Relaxed surfaces of BaV8O16 (P-1)

Miller indices refer to the conventional cell with roughly a = 6.0 Å, b = 7.3 Å, c = 7.4 Å, alpha = 86.0°, beta = 77.1°, gamma = 78.5°. A slab's termination, or an adsorbate's site, needn't be the most stable one. Unless it was free, the lattice is the bulk crystal's, which may come from another functional.

A (011) slab with O2H added as an adsorbate (4 Ba, 1 H, 66 O and 32 V atoms, net moment 39 μB), relaxed in r2SCAN+U with the first 29 atoms held:
103
Lattice="9.8103 0 0 -0.0277 12.026 0 0 0 25.6705" pbc="T T F"
O 6.542 5.852 6.932
O 6.511 9.12 6.881
O 6.639 0.1 6.987
O 6.52 3.052 7.035
Ba 9.672 0.028 7.167
V 6.483 4.529 7.94
V 6.356 10.39 7.934
V 6.376 1.441 8.027
O 4.441 1.544 8
O 4.452 7.466 7.994
O 4.405 10.618 7.992
O 2.006 1.507 8.133
O 2.077 4.515 8.146
V 6.347 7.472 8.139
O 4.51 4.504 8.17
O 2.021 7.507 8.164
O 1.907 10.692 8.215
V 3.223 9.035 8.271
V 3.286 3.031 8.42
V 3.272 6.033 8.426
V 3.294 0.052 8.466
O 8.179 4.505 8.636
O 8.161 10.58 8.642
O 8.223 1.5 8.652
O 8.192 7.562 8.703
O 6.336 5.94 9.507
O 6.281 9.135 9.482
O 6.278 0.07 9.565
O 6.351 2.971 9.595
O 0.238 0 9.875
V 8.113 3 9.928
V 8.178 6.093 9.917
V 7.982 0.014 10.033
O 0.215 3.03 9.96
V 1.399 4.5 9.993
O 0.205 6 9.986
V 1.439 7.553 10.029
V 8.081 9.046 9.974
O 0.204 9.104 9.971
V 1.436 1.49 10.094
O 2.958 3.003 10.103
O 2.946 6.028 10.115
O 2.826 9.125 10.079
V 1.409 10.513 10.127
O 3.004 0.017 10.156
O 8.133 1.501 11.189
O 8.024 4.497 11.238
O 8.025 7.571 11.227
O 7.935 10.554 11.228
Ba 4.911 4.586 11.481
Ba 4.795 10.45 11.712
O 1.637 4.548 11.932
O 1.581 10.605 11.914
O 1.547 1.581 11.962
O 1.548 7.537 11.973
O 6.699 0.102 13.034
O 6.642 3.049 12.983
V 8.218 4.616 13.036
O 6.773 5.982 13.036
V 8.218 1.597 13.056
V 1.649 3.065 13.127
V 1.478 0.076 13.24
O 9.443 0.064 13.172
O 9.38 6.044 13.171
V 1.541 6.067 13.187
V 8.14 7.622 13.159
V 1.516 9.009 13.236
O 6.774 9.073 13.232
O 9.385 9.063 13.189
V 8.2 10.577 13.19
O 9.412 3.086 13.268
O 3.296 0.095 13.631
O 3.358 3.024 13.601
O 3.285 9.135 13.568
O 3.316 5.961 13.667
O 1.412 1.585 14.511
O 1.434 4.532 14.52
O 1.441 7.548 14.454
O 1.451 10.59 14.522
V 6.373 0.078 14.717
V 6.344 3.026 14.671
V 6.38 6.035 14.832
O 7.707 4.411 14.923
O 7.72 7.436 14.904
O 5.112 10.643 14.918
O 7.646 1.6 15.011
V 3.278 7.623 15.017
O 5.179 7.582 15.031
O 7.578 10.705 15.013
V 3.268 1.638 15.12
O 5.204 4.486 15.147
V 6.343 9.105 15.059
O 5.207 1.555 15.167
V 3.245 4.704 15.222
V 3.156 10.659 15.203
Ba 9.776 3.037 15.996
O 3.155 9.259 16.137
O 3.121 0.037 16.178
O 2.993 2.984 16.168
O 3.119 5.985 16.269
O 6.64 9.026 16.853
O 7.819 9.508 17.456
H 7.934 8.856 18.162

A (011) slab with O2H added as an adsorbate (4 Ba, 1 H, 66 O and 32 V atoms, net moment 39 μB), relaxed in r2SCAN+U with the first 29 atoms held:
103
Lattice="9.8103 0 0 -0.0277 12.026 0 0 0 25.6705" pbc="T T F"
O 6.542 5.852 6.932
O 6.511 9.12 6.881
O 6.639 0.1 6.987
O 6.52 3.052 7.035
Ba 9.672 0.028 7.167
V 6.483 4.529 7.94
V 6.356 10.39 7.934
V 6.376 1.441 8.027
O 4.441 1.544 8
O 4.452 7.466 7.994
O 4.405 10.618 7.992
O 2.006 1.507 8.133
O 2.077 4.515 8.146
V 6.347 7.472 8.139
O 4.51 4.504 8.17
O 2.021 7.507 8.164
O 1.907 10.692 8.215
V 3.223 9.035 8.271
V 3.286 3.031 8.42
V 3.272 6.033 8.426
V 3.294 0.052 8.466
O 8.179 4.505 8.636
O 8.161 10.58 8.642
O 8.223 1.5 8.652
O 8.192 7.562 8.703
O 6.336 5.94 9.507
O 6.281 9.135 9.482
O 6.278 0.07 9.565
O 6.351 2.971 9.595
O 0.234 0.001 9.882
V 8.118 2.987 9.924
V 8.183 6.105 9.904
V 7.974 0.004 10.046
O 0.211 3.036 9.971
V 1.406 4.501 9.999
O 0.208 5.993 9.996
V 1.445 7.556 10.038
V 8.067 9.048 9.975
O 0.22 9.103 9.976
V 1.429 1.488 10.098
O 2.955 2.995 10.104
O 2.954 6.024 10.115
O 2.834 9.127 10.08
V 1.414 10.51 10.126
O 3.004 0.021 10.154
O 8.11 1.509 11.2
O 8.037 7.591 11.186
O 7.953 10.54 11.239
O 8.005 4.51 11.25
Ba 4.892 4.518 11.454
Ba 4.787 10.393 11.759
O 1.671 4.533 11.936
O 1.607 10.605 11.919
O 1.514 1.579 11.965
O 1.587 7.52 11.986
O 6.694 0.055 13.046
O 6.671 3.03 13.026
V 8.278 4.534 13.007
O 6.696 5.991 13.049
V 8.223 1.513 13.087
V 1.69 3.048 13.14
V 8.171 7.562 13.133
V 1.551 0.057 13.237
O 9.437 0.055 13.213
O 9.404 5.978 13.175
V 1.546 6.055 13.19
O 9.432 9.091 13.209
V 8.196 10.56 13.221
O 9.409 3.097 13.276
V 1.454 9 13.256
O 6.787 9.056 13.269
O 3.307 0.152 13.56
O 3.392 3.011 13.588
O 3.314 9.127 13.644
O 3.335 5.949 13.686
O 1.422 1.578 14.514
O 1.458 4.504 14.523
O 1.454 7.525 14.471
O 1.491 10.585 14.526
V 6.371 0.047 14.736
V 6.353 3.027 14.708
V 6.415 6.034 14.744
O 5.119 10.617 14.907
O 7.652 1.605 15.031
O 7.687 4.481 14.957
O 7.654 7.442 15.008
V 3.293 7.574 15.013
O 7.593 10.678 15.046
V 3.282 1.602 15.128
O 5.223 7.48 15.137
V 6.414 9.024 15.105
O 5.222 1.549 15.177
O 5.222 4.51 15.155
V 3.26 4.69 15.233
V 3.203 10.54 15.211
Ba 9.795 3.046 16.003
O 3.141 12.023 16.119
O 3.02 2.957 16.163
O 3.163 9.208 16.211
O 3.1 5.943 16.299
O 6.547 9.115 16.915
O 7.443 9.893 17.67
H 7.347 9.465 18.532

A (011) slab with O2H added as an adsorbate (4 Ba, 1 H, 66 O and 32 V atoms, net moment 39 μB), relaxed in r2SCAN+U with the first 29 atoms held:
103
Lattice="9.8103 0 0 -0.0277 12.026 0 0 0 25.6705" pbc="T T F"
O 6.542 5.852 6.932
O 6.511 9.12 6.881
O 6.639 0.1 6.987
O 6.52 3.052 7.035
Ba 9.672 0.028 7.167
V 6.483 4.529 7.94
V 6.356 10.39 7.934
V 6.376 1.441 8.027
O 4.441 1.544 8
O 4.452 7.466 7.994
O 4.405 10.618 7.992
O 2.006 1.507 8.133
O 2.077 4.515 8.146
V 6.347 7.472 8.139
O 4.51 4.504 8.17
O 2.021 7.507 8.164
O 1.907 10.692 8.215
V 3.223 9.035 8.271
V 3.286 3.031 8.42
V 3.272 6.033 8.426
V 3.294 0.052 8.466
O 8.179 4.505 8.636
O 8.161 10.58 8.642
O 8.223 1.5 8.652
O 8.192 7.562 8.703
O 6.336 5.94 9.507
O 6.281 9.135 9.482
O 6.278 0.07 9.565
O 6.351 2.971 9.595
O 0.238 -0.001 9.878
V 8.113 2.995 9.921
V 8.181 6.108 9.914
V 7.978 0.007 10.04
O 0.214 3.032 9.967
V 1.404 4.501 9.992
O 0.208 5.997 9.994
V 1.442 7.555 10.033
V 8.064 9.044 9.98
O 0.214 9.106 9.975
V 1.434 1.491 10.092
O 2.955 3.002 10.104
O 2.948 6.028 10.116
O 2.828 9.127 10.079
V 1.406 10.51 10.121
O 3.002 0.021 10.156
O 8.134 1.497 11.198
O 8.025 4.493 11.247
O 8.025 7.586 11.186
O 7.942 10.543 11.242
Ba 4.902 4.599 11.493
Ba 4.77 10.424 11.742
O 1.656 4.544 11.938
O 1.595 10.602 11.925
O 1.526 1.576 11.968
O 1.563 7.539 11.983
O 6.652 3.056 12.997
V 8.211 4.591 13.023
O 6.697 0.098 13.05
V 8.21 1.589 13.067
V 1.652 3.064 13.135
O 6.772 5.961 13.062
O 9.43 0.037 13.2
V 1.484 0.086 13.235
O 9.397 6.014 13.198
V 1.509 6.061 13.176
V 8.11 7.567 13.155
V 1.403 9.035 13.218
O 9.398 9.09 13.218
V 8.171 10.58 13.214
O 9.409 3.081 13.287
O 6.747 9.088 13.256
O 3.281 0.084 13.618
O 3.36 3.006 13.603
O 3.285 9.117 13.604
O 3.314 5.971 13.654
O 1.412 1.587 14.518
O 1.445 4.529 14.521
O 1.5 7.541 14.495
O 1.452 10.6 14.533
V 6.352 0.076 14.732
V 6.344 3.034 14.69
O 7.698 4.417 14.949
V 6.396 6.04 14.862
O 5.083 10.669 14.905
O 7.637 1.597 15.025
O 5.085 7.536 15.038
O 7.6 7.499 15.022
V 3.29 7.706 14.955
O 7.557 10.684 15.045
V 3.262 1.667 15.139
V 6.358 9.082 15.077
O 5.194 1.56 15.169
O 5.196 4.488 15.167
V 3.248 4.745 15.218
V 3.153 10.664 15.185
Ba 9.768 3.055 16
O 3.149 9.23 16.123
O 3.117 0.035 16.164
O 2.988 3.001 16.18
O 3.101 6.039 16.239
O 6.449 9.12 16.897
O 7.486 9.687 17.664
H 7.284 9.306 18.53

A (011) slab with O2H added as an adsorbate (4 Ba, 1 H, 66 O and 32 V atoms, net moment 39 μB), relaxed in r2SCAN+U with the first 29 atoms held:
103
Lattice="9.8103 0 0 -0.0277 12.026 0 0 0 25.6705" pbc="T T F"
O 6.542 5.852 6.932
O 6.511 9.12 6.881
O 6.639 0.1 6.987
O 6.52 3.052 7.035
Ba 9.672 0.028 7.167
V 6.483 4.529 7.94
V 6.356 10.39 7.934
V 6.376 1.441 8.027
O 4.441 1.544 8
O 4.452 7.466 7.994
O 4.405 10.618 7.992
O 2.006 1.507 8.133
O 2.077 4.515 8.146
V 6.347 7.472 8.139
O 4.51 4.504 8.17
O 2.021 7.507 8.164
O 1.907 10.692 8.215
V 3.223 9.035 8.271
V 3.286 3.031 8.42
V 3.272 6.033 8.426
V 3.294 0.052 8.466
O 8.179 4.505 8.636
O 8.161 10.58 8.642
O 8.223 1.5 8.652
O 8.192 7.562 8.703
O 6.336 5.94 9.507
O 6.281 9.135 9.482
O 6.278 0.07 9.565
O 6.351 2.971 9.595
V 8.174 6.068 9.935
O 0.206 12.01 9.892
V 7.988 0.02 10.035
O 0.212 3.028 9.972
V 8.106 3.024 9.951
V 1.404 4.511 9.999
O 0.218 6.017 9.998
V 1.462 7.55 10.042
V 8.074 9.031 9.958
O 0.218 9.103 9.993
V 1.426 1.51 10.08
O 2.959 3.009 10.106
O 2.957 6.022 10.117
O 2.844 9.126 10.076
V 1.411 10.509 10.105
O 3.003 0.026 10.151
O 8.136 1.492 11.217
O 7.992 4.537 11.2
O 8.023 7.582 11.199
O 7.909 10.545 11.237
Ba 4.894 4.547 11.469
Ba 4.851 10.458 11.683
O 1.655 4.535 11.941
O 1.635 10.579 11.923
O 1.539 1.554 11.961
O 1.631 7.533 11.988
O 6.665 3.03 13.035
O 6.735 0.091 13.12
V 8.218 1.549 13.087
V 1.726 3.05 13.126
V 8.214 4.485 13.077
O 6.7 5.982 13.115
V 8.12 7.557 13.121
V 1.535 0.045 13.183
O 9.471 0.024 13.205
V 1.415 6.043 13.2
O 9.412 6.04 13.171
V 1.384 8.967 13.22
O 9.412 9.088 13.18
V 8.196 10.58 13.18
O 9.419 3.018 13.339
O 6.757 9.042 13.264
O 3.398 3.037 13.522
O 3.319 0.144 13.57
O 3.359 9.096 13.613
O 3.35 5.928 13.703
O 1.51 1.537 14.528
O 1.448 4.484 14.512
O 1.486 7.532 14.466
O 1.537 10.567 14.514
V 6.354 3.017 14.726
O 5.101 10.607 14.748
V 6.411 0.01 14.819
V 6.437 6.007 14.821
V 3.342 7.465 14.971
V 3.261 10.334 14.993
O 7.655 10.622 15.001
O 5.184 1.53 15.11
O 7.648 1.58 15.089
O 7.667 4.461 15.076
O 7.676 7.491 15.07
V 6.482 8.994 15.108
V 3.28 1.413 15.176
O 5.221 4.495 15.151
V 3.26 4.638 15.196
O 5.265 7.447 15.24
Ba -0.007 3.008 16.012
O 3.211 0.033 16.137
O 3.07 2.879 16.098
O 3.213 9.184 16.174
O 3.093 5.872 16.287
O 6.225 9.638 16.841
O 6.157 11.05 17.059
H 5.217 11.144 17.293

A (011) slab with O2H added as an adsorbate (4 Ba, 1 H, 66 O and 32 V atoms, net moment 39 μB), relaxed in r2SCAN+U with the first 29 atoms held:
103
Lattice="9.8103 0 0 -0.0277 12.026 0 0 0 25.6705" pbc="T T F"
O 6.542 5.852 6.932
O 6.511 9.12 6.881
O 6.639 0.1 6.987
O 6.52 3.052 7.035
Ba 9.672 0.028 7.167
V 6.483 4.529 7.94
V 6.356 10.39 7.934
V 6.376 1.441 8.027
O 4.441 1.544 8
O 4.452 7.466 7.994
O 4.405 10.618 7.992
O 2.006 1.507 8.133
O 2.077 4.515 8.146
V 6.347 7.472 8.139
O 4.51 4.504 8.17
O 2.021 7.507 8.164
O 1.907 10.692 8.215
V 3.223 9.035 8.271
V 3.286 3.031 8.42
V 3.272 6.033 8.426
V 3.294 0.052 8.466
O 8.179 4.505 8.636
O 8.161 10.58 8.642
O 8.223 1.5 8.652
O 8.192 7.562 8.703
O 6.336 5.94 9.507
O 6.281 9.135 9.482
O 6.278 0.07 9.565
O 6.351 2.971 9.595
V 8.167 6.063 9.943
V 8.086 9.015 9.95
O 0.204 12.019 9.876
V 7.986 0.029 10.028
O 0.211 3.029 9.97
V 8.108 3.025 9.952
V 1.405 4.505 9.999
O 0.216 6.008 9.993
V 1.45 7.542 10.031
O 0.203 9.107 9.98
V 1.424 1.499 10.081
O 2.957 3 10.105
O 2.954 6.021 10.118
O 2.829 9.122 10.077
V 1.408 10.508 10.108
O 2.999 0.024 10.152
O 8.14 1.496 11.213
O 7.984 4.533 11.199
O 8.017 7.568 11.193
O 7.927 10.568 11.266
Ba 4.885 4.546 11.475
Ba 4.852 10.46 11.706
O 1.673 4.518 11.946
O 1.599 10.596 11.904
O 1.511 1.561 11.964
O 1.577 7.538 11.972
O 6.66 3.028 13.037
O 6.748 0.1 13.104
V 8.219 1.533 13.087
V 1.657 3.045 13.135
V 8.211 4.488 13.077
O 6.703 5.984 13.097
V 8.173 7.562 13.129
V 1.582 0.061 13.21
O 9.418 6.011 13.152
V 1.417 6.05 13.196
V 1.551 8.988 13.207
O 6.776 9.046 13.21
O 9.418 9.099 13.168
V 8.256 10.535 13.151
O 9.409 12.004 13.191
O 9.425 3.028 13.322
O 3.313 0.114 13.52
O 3.325 9.084 13.537
O 3.368 2.978 13.609
O 3.334 5.95 13.689
O 1.442 1.534 14.524
O 1.439 4.504 14.524
O 1.457 7.55 14.453
O 1.535 10.567 14.501
V 6.368 3.017 14.73
O 5.121 10.595 14.674
V 6.396 0.026 14.801
V 6.426 6.014 14.793
O 7.717 10.639 14.878
V 3.31 7.539 14.963
O 7.659 7.495 15.043
V 6.439 9 15.022
V 3.294 1.635 15.134
O 7.671 1.589 15.072
O 5.211 4.504 15.138
O 7.661 4.471 15.068
V 3.248 10.558 15.135
O 5.23 1.522 15.176
V 3.253 4.717 15.199
O 5.247 7.48 15.162
Ba -0.004 3.007 16.029
O 3.242 9.216 16.12
O 3.239 11.987 16.107
O 3.01 2.947 16.184
O 3.105 5.956 16.286
O 6.301 9.693 16.764
O 6.252 11.117 16.93
H 5.322 11.232 17.199

A (011) slab (4 Ba, 64 O and 32 V atoms, net moment 40 μB), relaxed in r2SCAN+U with the first 29 atoms held:
100
Lattice="9.8103 0 0 -0.0277 12.026 0 0 0 25.6705" pbc="T T F"
O 6.542 5.852 6.932
O 6.511 9.12 6.881
O 6.639 0.1 6.987
O 6.52 3.052 7.035
Ba 9.672 0.028 7.167
V 6.483 4.529 7.94
V 6.356 10.39 7.934
V 6.376 1.441 8.027
O 4.441 1.544 8
O 4.452 7.466 7.994
O 4.405 10.618 7.992
O 2.006 1.507 8.133
O 2.077 4.515 8.146
V 6.347 7.472 8.139
O 4.51 4.504 8.17
O 2.021 7.507 8.164
O 1.907 10.692 8.215
V 3.223 9.035 8.271
V 3.286 3.031 8.42
V 3.272 6.033 8.426
V 3.294 0.052 8.466
O 8.179 4.505 8.636
O 8.161 10.58 8.642
O 8.223 1.5 8.652
O 8.192 7.562 8.703
O 6.336 5.94 9.507
O 6.281 9.135 9.482
O 6.278 0.07 9.565
O 6.351 2.971 9.595
V 8.174 6.064 9.934
O 0.206 12.02 9.886
V 7.986 0.022 10.036
O 0.213 3.027 9.982
V 8.109 3.022 9.954
V 1.409 4.507 10.002
O 0.222 6.01 10.003
V 1.459 7.547 10.042
V 8.078 9.028 9.958
O 0.213 9.104 9.988
V 1.429 1.503 10.088
O 2.962 3.001 10.105
O 2.96 6.021 10.117
O 2.836 9.132 10.077
V 1.401 10.513 10.119
O 2.999 0.032 10.154
O 8.123 1.496 11.222
O 7.985 4.534 11.2
O 8.022 7.557 11.19
O 7.956 10.559 11.236
Ba 4.902 4.542 11.462
Ba 4.745 10.497 11.623
O 1.695 4.521 11.946
O 1.627 10.597 11.918
O 1.547 1.558 11.972
O 1.641 7.548 11.986
O 6.717 0.051 13.093
V 8.244 1.54 13.096
V 1.693 3.046 13.137
O 6.669 3.032 13.052
V 8.231 4.5 13.077
O 6.705 5.994 13.092
O 9.448 6.022 13.141
V 8.246 7.553 13.104
O 6.684 9.048 13.064
O 9.466 0.015 13.213
V 1.583 0.063 13.235
V 1.476 6.058 13.192
V 1.521 8.999 13.241
O 9.449 9.071 13.162
V 8.252 10.575 13.166
O 9.439 3.036 13.322
O 3.335 0.079 13.573
O 3.394 2.978 13.603
O 3.349 9.14 13.64
O 3.358 5.962 13.702
O 1.457 1.551 14.528
O 1.465 4.509 14.524
O 1.475 7.542 14.469
O 1.495 10.569 14.532
V 6.369 3.023 14.74
V 6.394 9.033 14.748
V 6.401 0.024 14.776
V 6.429 6.038 14.782
O 7.644 7.543 14.973
V 3.31 7.567 15.007
O 7.583 10.543 15.029
O 5.159 10.564 15.02
O 7.67 1.566 15.065
O 5.224 4.518 15.144
O 7.666 4.494 15.067
O 5.24 1.521 15.186
V 3.299 1.622 15.151
V 3.27 4.726 15.213
O 5.253 7.524 15.199
V 3.185 10.545 15.228
Ba 0.019 3.034 16.019
O 3.142 12.019 16.135
O 3.033 2.963 16.18
O 3.141 9.205 16.216
O 3.115 5.964 16.303
